Relaxed structures from a DFT study of Zr(NMe2)4 adsorbed on fluorinated α-Al2O3(0001), with 15.3 bridging F per nm²

They can include metastable forms and reference structures, such as a clean host or a free molecule. Learned potentials proposed many of the starting structures, and made any amorphous part.

The free adsorbate (C8H24N4Zr), relaxed in r2SCAN+rVV10:
37
C8H24N4Zr
Zr -0.004 0.002 -0.002
C -1.701 0.134 -2.448
N -1.776 0.282 -1.01
C -3.125 0.512 -0.551
H -2.319 -0.701 -2.812
H -2.033 1.042 -2.973
H -0.669 -0.066 -2.765
H -3.551 1.43 -0.983
H -3.145 0.612 0.537
H -3.798 -0.315 -0.825
C 2.285 -1.96 -1.067
N 0.927 -1.719 -0.641
C 0.089 -2.891 -0.79
H 2.335 -2.263 -2.125
H 2.888 -1.057 -0.952
H 2.759 -2.762 -0.481
H -0.941 -2.673 -0.482
H 0.444 -3.73 -0.173
H 0.051 -3.243 -1.832
C 1.124 2.724 -1.263
N 1.234 1.609 -0.354
C 2.386 1.719 0.515
H 0.241 2.615 -1.897
H 2.004 2.804 -1.919
H 1.035 3.683 -0.728
H 2.429 0.873 1.212
H 3.33 1.723 -0.051
H 2.363 2.638 1.12
C -0.76 1.054 2.694
N -0.403 -0.171 2.009
C -0.301 -1.293 2.911
H -0.806 1.894 1.989
H -1.745 0.982 3.179
H -0.029 1.322 3.473
H -0.023 -2.197 2.365
H 0.458 -1.125 3.691
H -1.254 -1.488 3.427

A slab (Al42C8F42H24N4O42Zr), relaxed in r2SCAN+rVV10 with the first 28 atoms held:
163
Lattice="12.5758 0 0 -6.2879 10.891 0 0 0 30" pbc="T T F"
F 10.91 0.639 5
F 1.387 1.123 5.001
F 3.873 1.349 5.001
F 6.419 2.195 5.001
F 9.472 2.679 5
F -0.618 2.905 5
F 1.928 3.751 5
F 4.981 4.235 5
F 7.466 4.461 5
F -2.563 5.307 5
F 0.489 5.791 5
F 2.975 6.017 5
F 5.521 6.863 5
F -4.002 7.347 5
F -1.516 7.573 5
F 1.03 8.419 5.001
F 4.082 8.903 5
F 6.568 9.129 5
F -3.462 9.975 5
F -0.409 10.459 5
F 2.077 10.684 5
Al 5.391 1.038 5.824
Al 0.899 2.593 5.824
Al 8.984 4.149 5.824
Al 4.492 5.705 5.824
Al 0.001 7.261 5.824
Al -4.49 8.817 5.824
Al 3.594 10.373 5.824
Al 2.696 0.519 6.152
Al 10.78 2.075 6.152
Al 6.289 3.631 6.152
Al 1.797 5.186 6.152
Al -2.694 6.742 6.152
Al 5.39 8.298 6.152
Al 0.899 9.854 6.152
O 4.28 0.076 7.065
O 6.778 0.556 7.065
O 9.604 0.924 7.065
O -0.212 1.632 7.065
O 2.287 2.112 7.066
O 5.114 2.48 7.066
O 7.873 3.188 7.065
O 10.371 3.668 7.066
O 0.622 4.036 7.066
O 3.382 4.744 7.066
O 5.88 5.224 7.065
O 8.707 5.592 7.065
O -1.11 6.3 7.066
O 1.389 6.78 7.066
O 4.215 7.147 7.066
O 6.975 7.856 7.065
O -3.103 8.336 7.066
O -0.276 8.703 7.065
O 2.483 9.412 7.066
O 4.982 9.891 7.065
O -4.768 10.259 7.066
Al 0 0.001 7.879
Al 8.085 1.556 7.88
Al 3.594 3.112 7.883
Al -0.897 4.668 7.883
Al 7.187 6.223 7.879
Al 2.696 7.779 7.881
Al -1.795 9.335 7.88
Al 5.39 1.038 8.425
Al 0.9 2.594 8.426
Al 8.985 4.149 8.425
Al 4.491 5.705 8.426
Al 0.001 7.26 8.426
Al -4.49 8.816 8.425
Al 3.593 10.372 8.424
O 8.362 0.113 9.242
O 11.188 0.481 9.239
O 1.113 0.961 9.24
O 3.872 1.67 9.242
O 6.697 2.038 9.241
O 9.197 2.517 9.241
O -0.622 3.224 9.241
O 2.207 3.595 9.243
O 4.707 4.072 9.241
O 7.465 4.78 9.239
O -2.285 5.149 9.242
O 0.214 5.628 9.243
O 2.971 6.337 9.242
O 5.799 6.706 9.241
O 8.3 7.185 9.241
O -1.52 7.892 9.241
O 1.307 8.263 9.242
O 3.806 8.741 9.241
O 6.565 9.447 9.241
O -3.184 9.818 9.241
O -0.685 10.297 9.24
Al 2.696 0.52 10.159
Al 10.779 2.074 10.158
Al 6.29 3.63 10.159
Al 1.798 5.186 10.167
Al -2.693 6.741 10.161
Al 5.389 8.298 10.16
Al 0.899 9.855 10.16
Al 8.085 1.556 10.476
Al 3.594 3.116 10.481
Al -0.894 4.666 10.481
Al 7.189 6.224 10.473
Al 2.693 7.778 10.478
Al -1.797 9.336 10.474
Al -6.288 10.889 10.473
F 7.056 0.402 11.311
F 9.599 1.242 11.31
F -0.491 1.466 11.303
F 2.567 1.956 11.307
F 5.11 2.8 11.314
F 7.6 3.025 11.31
F -1.925 3.511 11.313
F 0.622 4.347 11.308
F 3.114 4.588 11.309
F 6.162 5.066 11.304
F 8.701 5.91 11.311
F -1.386 6.134 11.308
F 1.663 6.625 11.31
F 4.209 7.468 11.307
F 6.701 7.692 11.309
F -2.823 8.18 11.311
F -0.281 9.027 11.305
F 2.208 9.247 11.314
F 5.26 9.735 11.311
F -4.773 10.578 11.309
F -2.282 10.804 11.311
H 1.097 1.615 13.273
H 5.282 6.5 13.311
H -0.939 7.476 13.336
H 0.757 7.877 13.599
H -0.055 2.878 13.718
H 4.928 4.835 13.775
H 3.533 1.926 13.943
H 3.686 8.315 14.032
C 0.81 2.31 14.07
C 4.911 5.869 14.127
C -0.127 7.444 14.073
H -1.833 5.33 14.305
N 1.895 3.196 14.413
N 0.133 6.094 14.512
N 3.577 6.252 14.526
C 3.094 2.476 14.79
H 0.493 1.697 14.93
C 3.496 7.651 14.891
H -0.423 8.101 14.908
Zr 1.906 5.16 15.01
H 5.626 5.959 14.96
C -1.053 5.476 15.068
H 3.862 3.166 15.164
H 2.497 7.9 15.274
H -0.824 4.487 15.485
H 2.9 1.748 15.593
H 4.22 7.917 15.677
H -1.493 6.076 15.88
H 0.784 3.192 17.039
N 1.923 4.958 17.072
H 3.083 6.659 17.489
C 1.231 3.888 17.755
C 2.554 5.857 18.01
H 1.914 3.306 18.395
H 0.425 4.263 18.405
H 3.29 5.336 18.643
H 1.822 6.324 18.688

A slab (Al42C8F42H24N4O42Zr), relaxed in r2SCAN+rVV10 with the first 28 atoms held:
163
Lattice="12.5758 0 0 -6.2879 10.891 0 0 0 30" pbc="T T F"
F 10.91 0.639 5
F 1.387 1.123 5.001
F 3.873 1.349 5.001
F 6.419 2.195 5.001
F 9.472 2.679 5
F -0.618 2.905 5
F 1.928 3.751 5
F 4.981 4.235 5
F 7.466 4.461 5
F -2.563 5.307 5
F 0.489 5.791 5
F 2.975 6.017 5
F 5.521 6.863 5
F -4.002 7.347 5
F -1.516 7.573 5
F 1.03 8.419 5.001
F 4.082 8.903 5
F 6.568 9.129 5
F -3.462 9.975 5
F -0.409 10.459 5
F 2.077 10.684 5
Al 5.391 1.038 5.824
Al 0.899 2.593 5.824
Al 8.984 4.149 5.824
Al 4.492 5.705 5.824
Al 0.001 7.261 5.824
Al -4.49 8.817 5.824
Al 3.594 10.373 5.824
Al 2.696 0.519 6.153
Al 10.78 2.075 6.152
Al 6.288 3.631 6.153
Al 1.798 5.186 6.152
Al -2.694 6.742 6.152
Al 5.391 8.298 6.151
Al 0.899 9.854 6.152
O 4.28 0.077 7.066
O 6.778 0.556 7.065
O 9.605 0.925 7.064
O -0.212 1.632 7.065
O 2.287 2.113 7.067
O 5.113 2.48 7.067
O 7.873 3.188 7.065
O 10.372 3.668 7.065
O 0.622 4.036 7.066
O 3.382 4.744 7.067
O 5.88 5.223 7.066
O 8.707 5.592 7.065
O -1.11 6.3 7.066
O 1.388 6.78 7.065
O 4.215 7.147 7.065
O 6.975 7.855 7.065
O -3.102 8.336 7.066
O -0.277 8.703 7.066
O 2.483 9.411 7.065
O 4.982 9.891 7.064
O -4.767 10.259 7.066
Al 0.001 0.001 7.879
Al 8.085 1.556 7.879
Al 3.594 3.112 7.887
Al -0.897 4.668 7.88
Al 7.187 6.223 7.879
Al 2.696 7.779 7.878
Al -1.796 9.336 7.881
Al 5.389 1.039 8.427
Al 0.901 2.594 8.427
Al 8.984 4.15 8.425
Al 4.492 5.704 8.426
Al 0 7.261 8.425
Al -4.49 8.817 8.425
Al 3.594 10.373 8.423
O 8.363 0.113 9.238
O 11.188 0.482 9.239
O 1.112 0.96 9.241
O 3.87 1.669 9.245
O 6.698 2.039 9.241
O 9.198 2.518 9.241
O -0.621 3.225 9.241
O 2.206 3.594 9.245
O 4.705 4.073 9.244
O 7.464 4.779 9.241
O -2.286 5.15 9.242
O 0.215 5.63 9.241
O 2.971 6.338 9.24
O 5.799 6.705 9.241
O 8.299 7.184 9.242
O -1.519 7.892 9.243
O 1.307 8.262 9.241
O 3.807 8.741 9.238
O 6.565 9.447 9.24
O -3.185 9.818 9.242
O -0.684 10.297 9.242
Al 2.695 0.521 10.165
Al 10.78 2.074 10.159
Al 6.287 3.629 10.163
Al 1.8 5.188 10.163
Al -2.693 6.742 10.164
Al 5.39 8.298 10.159
Al 0.9 9.854 10.159
Al 8.088 1.557 10.473
Al 3.592 3.113 10.489
Al -0.897 4.668 10.474
Al 7.188 6.223 10.474
Al 2.694 7.781 10.473
Al -1.797 9.336 10.476
Al -6.287 10.888 10.473
F 7.062 0.4 11.303
F 9.601 1.243 11.309
F -0.489 1.464 11.305
F 2.559 1.956 11.311
F 5.111 2.796 11.312
F 7.6 3.023 11.313
F -1.922 3.512 11.311
F 0.619 4.358 11.308
F 3.111 4.589 11.311
F 6.161 5.066 11.308
F 8.701 5.91 11.312
F -1.383 6.135 11.312
F 1.668 6.628 11.313
F 4.209 7.469 11.304
F 6.701 7.691 11.309
F -2.824 8.18 11.312
F -0.281 9.025 11.311
F 2.21 9.249 11.309
F 5.259 9.735 11.309
F -4.775 10.577 11.312
F -2.285 10.802 11.311
H 5.528 0.222 13.324
H 0.272 2.821 13.252
H 5.457 6.373 13.322
H 6.206 1.822 13.626
H 1.326 1.536 13.85
H 3.776 6.281 13.846
H 0.818 5.225 13.942
C 5.694 0.98 14.099
C 0.839 2.475 14.124
H 7.052 4.577 14.104
C 4.808 6.14 14.175
N 1.817 3.449 14.542
H -2.875 10.46 14.498
N 5.011 4.792 14.646
N 4.451 1.405 14.693
H 6.378 0.537 14.842
C 1.227 4.737 14.84
H 0.106 2.264 14.922
C 6.394 4.529 14.986
H 5.024 6.883 14.958
Zr 3.748 3.275 15.203
C 3.723 0.294 15.268
H 1.977 5.42 15.264
H 6.508 3.522 15.413
H 0.415 4.658 15.579
H 6.782 5.241 15.731
H 2.81 0.639 15.768
H -1.97 10.64 16.017
H 1.684 2.396 17.269
N 3.553 3.354 17.267
H 5.354 4.369 17.641
C 2.424 2.791 17.972
C 4.509 3.935 18.182
H 2.72 1.971 18.645
H 1.914 3.546 18.592
H 4.059 4.739 18.786
H 4.911 3.191 18.887

A slab (Al42C8F42H24N4O42Zr), relaxed in r2SCAN+rVV10 with the first 28 atoms held:
163
Lattice="12.5758 0 0 -6.2879 10.891 0 0 0 30" pbc="T T F"
F 10.91 0.639 5
F 1.387 1.123 5.001
F 3.873 1.349 5.001
F 6.419 2.195 5.001
F 9.472 2.679 5
F -0.618 2.905 5
F 1.928 3.751 5
F 4.981 4.235 5
F 7.466 4.461 5
F -2.563 5.307 5
F 0.489 5.791 5
F 2.975 6.017 5
F 5.521 6.863 5
F -4.002 7.347 5
F -1.516 7.573 5
F 1.03 8.419 5.001
F 4.082 8.903 5
F 6.568 9.129 5
F -3.462 9.975 5
F -0.409 10.459 5
F 2.077 10.684 5
Al 5.391 1.038 5.824
Al 0.899 2.593 5.824
Al 8.984 4.149 5.824
Al 4.492 5.705 5.824
Al 0.001 7.261 5.824
Al -4.49 8.817 5.824
Al 3.594 10.373 5.824
Al 2.696 0.519 6.153
Al 10.78 2.075 6.152
Al 6.289 3.631 6.153
Al 1.797 5.186 6.152
Al -2.693 6.742 6.153
Al 5.39 8.298 6.152
Al 0.899 9.854 6.152
O 4.28 0.076 7.066
O 6.779 0.557 7.066
O 9.605 0.924 7.066
O -0.211 1.632 7.066
O 2.287 2.112 7.066
O 5.113 2.48 7.066
O 7.873 3.188 7.066
O 10.372 3.668 7.067
O 0.622 4.036 7.066
O 3.382 4.744 7.066
O 5.88 5.224 7.066
O 8.707 5.592 7.066
O -1.109 6.299 7.067
O 1.389 6.779 7.066
O 4.215 7.147 7.066
O 6.975 7.856 7.066
O -3.102 8.336 7.066
O -0.276 8.703 7.066
O 2.484 9.411 7.066
O 4.982 9.891 7.066
O -4.767 10.259 7.066
Al 0.001 0 7.881
Al 8.086 1.557 7.882
Al 3.594 3.112 7.881
Al -0.897 4.667 7.886
Al 7.187 6.224 7.881
Al 2.696 7.779 7.881
Al -1.795 9.336 7.88
Al 5.391 1.038 8.426
Al 0.9 2.593 8.426
Al 8.985 4.15 8.427
Al 4.492 5.705 8.427
Al 0.001 7.26 8.427
Al -4.49 8.816 8.426
Al 3.594 10.372 8.425
O 8.362 0.112 9.243
O 11.189 0.482 9.241
O 1.114 0.961 9.242
O 3.871 1.667 9.243
O 6.697 2.038 9.244
O 9.197 2.516 9.241
O -0.619 3.225 9.243
O 2.207 3.593 9.24
O 4.708 4.072 9.242
O 7.464 4.78 9.244
O -2.284 5.15 9.245
O 0.214 5.63 9.246
O 2.972 6.337 9.242
O 5.799 6.706 9.243
O 8.299 7.185 9.243
O -1.52 7.892 9.242
O 1.308 8.262 9.242
O 3.808 8.741 9.243
O 6.566 9.448 9.243
O -3.184 9.818 9.244
O -0.684 10.297 9.242
Al 2.696 0.518 10.164
Al 10.781 2.074 10.158
Al 6.29 3.631 10.165
Al 1.797 5.185 10.164
Al -2.693 6.742 10.164
Al 5.392 8.299 10.163
Al 0.9 9.855 10.161
Al 0.002 0 10.477
Al 8.086 1.556 10.479
Al 3.595 3.11 10.475
Al -0.894 4.667 10.489
Al 7.187 6.224 10.478
Al 2.696 7.779 10.478
Al -1.796 9.335 10.475
F 7.057 0.4 11.313
F 9.602 1.24 11.311
F -0.483 1.47 11.308
F 2.565 1.957 11.311
F 5.109 2.798 11.313
F 7.602 3.025 11.313
F -1.934 3.509 11.302
F 0.624 4.35 11.311
F 3.114 4.585 11.3
F 6.157 5.069 11.313
F 8.701 5.911 11.312
F -1.382 6.139 11.315
F 1.668 6.625 11.313
F 4.213 7.468 11.31
F 6.702 7.693 11.312
F -2.822 8.181 11.314
F -0.279 9.019 11.303
F 2.209 9.247 11.314
F 5.26 9.738 11.312
F -4.772 10.577 11.313
F -2.28 10.803 11.313
H 3.813 5.854 13.327
H 0.104 7.127 13.326
H 9.677 4.511 13.398
H 11.115 2.489 13.606
H 3.235 3.429 13.586
H -1.08 8.326 13.85
H 0.653 8.718 13.865
C -0.079 7.921 14.067
C -2.467 4.876 14.341
H -2.452 5.969 14.298
C 3.369 6.032 14.316
H 2.946 7.04 14.319
C -1.13 2.906 14.567
C 2.874 3.704 14.587
N -1.135 4.354 14.567
N 2.354 5.051 14.635
H -0.124 2.517 14.757
H 2.104 2.976 14.865
H 4.194 6.014 15.046
H 9.411 4.582 15.143
H 10.783 2.495 15.346
H 3.716 3.567 15.283
Zr 0.46 5.409 15.384
N 0.022 7.405 15.413
H -1.237 8.835 16.324
C -0.229 8.405 16.421
H 0.485 9.239 16.352
N 0.575 4.771 17.334
H -0.14 7.966 17.416
H -1.516 4.605 17.47
H 2.662 4.782 17.523
C -0.622 4.432 18.076
C 1.774 4.527 18.105
H -0.628 3.375 18.384
H 1.857 3.471 18.406
H -0.717 5.036 18.991
H 1.792 5.127 19.027

A slab (Al42C8F42H24N4O42Zr), relaxed in r2SCAN+rVV10 with the first 28 atoms held:
163
Lattice="12.5758 0 0 -6.2879 10.891 0 0 0 30" pbc="T T F"
F 10.91 0.639 5
F 1.387 1.123 5.001
F 3.873 1.349 5.001
F 6.419 2.195 5.001
F 9.472 2.679 5
F -0.618 2.905 5
F 1.928 3.751 5
F 4.981 4.235 5
F 7.466 4.461 5
F -2.563 5.307 5
F 0.489 5.791 5
F 2.975 6.017 5
F 5.521 6.863 5
F -4.002 7.347 5
F -1.516 7.573 5
F 1.03 8.419 5.001
F 4.082 8.903 5
F 6.568 9.129 5
F -3.462 9.975 5
F -0.409 10.459 5
F 2.077 10.684 5
Al 5.391 1.038 5.824
Al 0.899 2.593 5.824
Al 8.984 4.149 5.824
Al 4.492 5.705 5.824
Al 0.001 7.261 5.824
Al -4.49 8.817 5.824
Al 3.594 10.373 5.824
Al 2.696 0.519 6.154
Al 10.78 2.075 6.152
Al 6.288 3.631 6.153
Al 1.798 5.186 6.153
Al -2.694 6.742 6.152
Al 5.391 8.298 6.152
Al 0.899 9.854 6.152
O 4.28 0.077 7.066
O 6.778 0.556 7.065
O 9.605 0.924 7.065
O -0.211 1.632 7.066
O 2.287 2.112 7.068
O 5.113 2.48 7.068
O 7.873 3.188 7.066
O 10.372 3.668 7.066
O 0.623 4.036 7.066
O 3.382 4.744 7.067
O 5.88 5.223 7.066
O 8.707 5.592 7.066
O -1.11 6.3 7.066
O 1.389 6.78 7.066
O 4.216 7.147 7.065
O 6.975 7.855 7.066
O -3.102 8.335 7.066
O -0.276 8.703 7.066
O 2.483 9.411 7.065
O 4.982 9.891 7.065
O -4.767 10.259 7.066
Al 0.001 0.001 7.88
Al 8.085 1.556 7.879
Al 3.594 3.112 7.888
Al -0.896 4.668 7.88
Al 7.187 6.223 7.881
Al 2.696 7.779 7.879
Al -1.796 9.336 7.881
Al 5.39 1.039 8.427
Al 0.901 2.593 8.427
Al 8.984 4.15 8.426
Al 4.492 5.704 8.427
Al 0.001 7.261 8.425
Al -4.49 8.816 8.426
Al 3.594 10.373 8.424
O 8.364 0.113 9.238
O 11.189 0.482 9.239
O 1.112 0.96 9.242
O 3.87 1.669 9.245
O 6.699 2.039 9.241
O 9.199 2.518 9.241
O -0.62 3.225 9.242
O 2.206 3.594 9.245
O 4.705 4.073 9.245
O 7.464 4.78 9.242
O -2.285 5.151 9.243
O 0.215 5.63 9.242
O 2.972 6.337 9.242
O 5.799 6.705 9.242
O 8.299 7.185 9.243
O -1.519 7.892 9.243
O 1.307 8.262 9.241
O 3.807 8.741 9.239
O 6.566 9.447 9.242
O -3.184 9.818 9.243
O -0.684 10.296 9.242
Al 2.694 0.52 10.165
Al 10.781 2.074 10.16
Al 6.288 3.629 10.166
Al 1.8 5.186 10.164
Al -2.694 6.742 10.165
Al 5.39 8.298 10.16
Al 0.9 9.854 10.159
Al 8.089 1.558 10.473
Al 3.595 3.11 10.489
Al -0.897 4.669 10.475
Al 7.188 6.222 10.476
Al 2.694 7.781 10.473
Al -1.796 9.335 10.476
Al -6.287 10.889 10.474
F 7.064 0.4 11.303
F 9.602 1.243 11.309
F -0.486 1.466 11.305
F 2.558 1.956 11.312
F 5.113 2.793 11.311
F 7.602 3.023 11.313
F -1.924 3.512 11.311
F 0.618 4.359 11.31
F 3.109 4.583 11.313
F 6.162 5.066 11.311
F 8.702 5.911 11.313
F -1.383 6.136 11.313
F 1.669 6.626 11.314
F 4.209 7.471 11.305
F 6.7 7.69 11.312
F -2.823 8.181 11.313
F -0.281 9.026 11.312
F 2.21 9.248 11.309
F 5.26 9.736 11.31
F -4.775 10.577 11.314
F -2.284 10.803 11.31
H 5.578 0.324 13.241
H -0.05 3.018 13.314
H 5.154 6.236 13.319
H 3.437 5.989 13.64
H 0.889 1.618 13.833
H 6.17 1.892 13.796
H -3.037 10.484 13.991
C 5.612 1.003 14.1
H 0.649 5.298 14.135
C 4.428 5.976 14.1
C 0.474 2.571 14.168
H 6.816 4.734 14.442
N 4.288 1.363 14.541
N 1.52 3.436 14.659
N 4.711 4.682 14.671
C 3.482 0.208 14.875
H 6.183 0.491 14.893
H -0.282 2.364 14.941
H 4.466 6.779 14.855
C 1.028 4.751 15.012
Zr 3.473 3.122 15.204
C 6.048 4.621 15.224
H 2.522 0.515 15.313
H 1.829 5.365 15.448
H -2.311 10.451 15.614
H 6.227 3.655 15.712
H 0.216 4.706 15.754
H 6.222 5.404 15.978
H 5.304 1.787 17.234
N 3.538 2.924 17.267
H 1.774 3.988 17.677
C 4.609 2.233 17.951
C 2.585 3.476 18.202
H 4.227 1.419 18.587
H 5.187 2.906 18.604
H 2.127 2.694 18.828
H 3.051 4.202 18.886

The free adsorbate (C8H24N4Zr), relaxed in r2SCAN+rVV10:
37
C8H24N4Zr
Zr 0.041 0.019 -0.069
C -2.979 0.681 0.035
N -1.728 0.893 -0.659
C -1.857 1.871 -1.717
H -3.36 1.608 0.491
H -3.76 0.306 -0.643
H -2.858 -0.052 0.839
H -2.582 1.551 -2.479
H -0.898 2.027 -2.217
H -2.2 2.846 -1.336
C 1.196 -2.663 -0.436
N 0.067 -1.867 -0.874
C -0.855 -2.617 -1.691
H 1.802 -3.021 -1.282
H 1.859 -2.074 0.212
H 0.882 -3.545 0.143
H -1.696 -1.987 -1.985
H -1.254 -3.493 -1.157
H -0.375 -2.992 -2.607
C 1.568 2.513 -0.297
N 1.64 1.129 -0.72
C 2.815 0.847 -1.507
H 0.65 2.697 0.28
H 1.55 3.206 -1.152
H 2.416 2.798 0.344
H 3.741 1.051 -0.948
H 2.828 -0.203 -1.806
H 2.85 1.457 -2.422
C 0.816 0.589 2.95
N 0.068 -0.19 1.991
C -0.705 -1.231 2.633
H 1.403 1.363 2.449
H 0.155 1.089 3.676
H 1.516 -0.034 3.528
H -1.23 -1.839 1.89
H -0.068 -1.911 3.22
H -1.46 -0.82 3.321
